Relaxed structures from a DFT study of gaseous Sb(OEt); name: ethoxoantimony

They can include metastable forms and fragments. An ion may have rearranged or come apart. Learned potentials proposed many of the starting structures.

The neutral form of Sb(OEt) (2 C, 5 H, 1 O and 1 Sb atoms, triplet), relaxed in ωB97X-D3(BJ):
9
pbc="F F F"
Sb 2.299 -1.556 0.403
C -0.96 -0.143 0.147
C 0.333 0.571 -0.209
O 1.303 -0.321 -0.739
H -0.792 -0.874 0.943
H -1.712 0.572 0.494
H -1.353 -0.669 -0.725
H 0.149 1.323 -0.983
H 0.732 1.097 0.669

The cation of Sb(OEt) (2 C, 5 H, 1 O and 1 Sb atoms, charge +1, doublet), relaxed in ωB97X-D3(BJ):
9
pbc="F F F"
Sb 1.874 -1.907 -0.17
C -0.876 -0.177 0.194
C 0.313 0.688 -0.136
O 1.542 -0.083 -0.297
H -0.734 -0.711 1.139
H -1.764 0.45 0.304
H -1.083 -0.897 -0.605
H 0.192 1.224 -1.079
H 0.536 1.411 0.65

The anion of Sb(OEt) (2 C, 5 H, 1 O and 1 Sb atoms, charge -1, doublet), relaxed in ωB97X-D3(BJ):
9
pbc="F F F"
Sb 2.157 0.167 -1.873
C -0.494 -0.722 0.483
C -0.106 0.669 -0.013
O 1.276 0.813 -0.145
H -1.579 -0.81 0.618
H -0.167 -1.468 -0.247
H 0 -0.932 1.437
H -0.62 0.86 -0.969
H -0.467 1.423 0.709
